Relaxed surfaces of ZrO2 (I4/m)

Miller indices refer to the conventional cell with roughly a = 10.9 Å, c = 3.2 Å. A slab's termination, or an adsorbate's site, needn't be the most stable one. Unless it was free, the lattice is the bulk crystal's, which may come from another functional.

A (110) slab (16 O and 8 Zr atoms), relaxed in r2SCAN:
24
Lattice="3.2689 0 0 1.6345 7.7238 0 0 0 29.5336" pbc="T T F"
O 3.269 4.587 7.425
Zr 1.634 4.096 8.438
O 3.269 2.874 9.329
O 1.634 5.463 9.896
O 1.634 0.463 9.97
Zr 3.269 1.493 10.788
Zr 3.269 6.356 11.015
O 1.634 7.291 11.848
O 1.634 2.342 11.873
O 3.269 4.855 12.45
Zr 1.634 3.8 13.341
O 3.269 2.932 14.312
O 1.634 4.791 15.222
Zr 3.269 3.924 16.193
O 1.634 2.869 17.084
O 3.269 0.433 17.686
O 3.269 5.382 17.661
Zr 1.634 1.368 18.518
Zr 1.634 6.231 18.746
O 3.269 2.261 19.638
O 3.269 7.261 19.563
O 1.634 4.85 20.204
Zr 3.269 3.628 21.096
O 1.634 3.137 22.108

A (100) slab (16 O and 8 Zr atoms), relaxed in r2SCAN:
24
Lattice="3.2689 0 0 0 10.9231 0 0 0 25.1496" pbc="T T F"
O 0 1.818 7.495
Zr 1.634 1.796 8.613
O 1.634 10.581 8.908
O 1.634 7.992 8.991
Zr 0 9.321 9.198
O 1.634 3.767 9.449
O 0 1.78 10.17
Zr 0 3.658 10.742
O 0 5.904 10.762
Zr 1.634 7.121 10.965
O 0 8.616 11.008
O 1.634 3.735 12.155
O 1.634 7.188 12.995
O 0 2.307 14.142
Zr 1.634 3.802 14.184
O 0 5.02 14.388
Zr 0 7.265 14.408
O 0 9.143 14.98
O 1.634 7.156 15.701
Zr 0 1.602 15.951
O 1.634 0.342 16.242
O 1.634 2.931 16.159
Zr 1.634 9.127 16.537
O 0 9.106 17.654
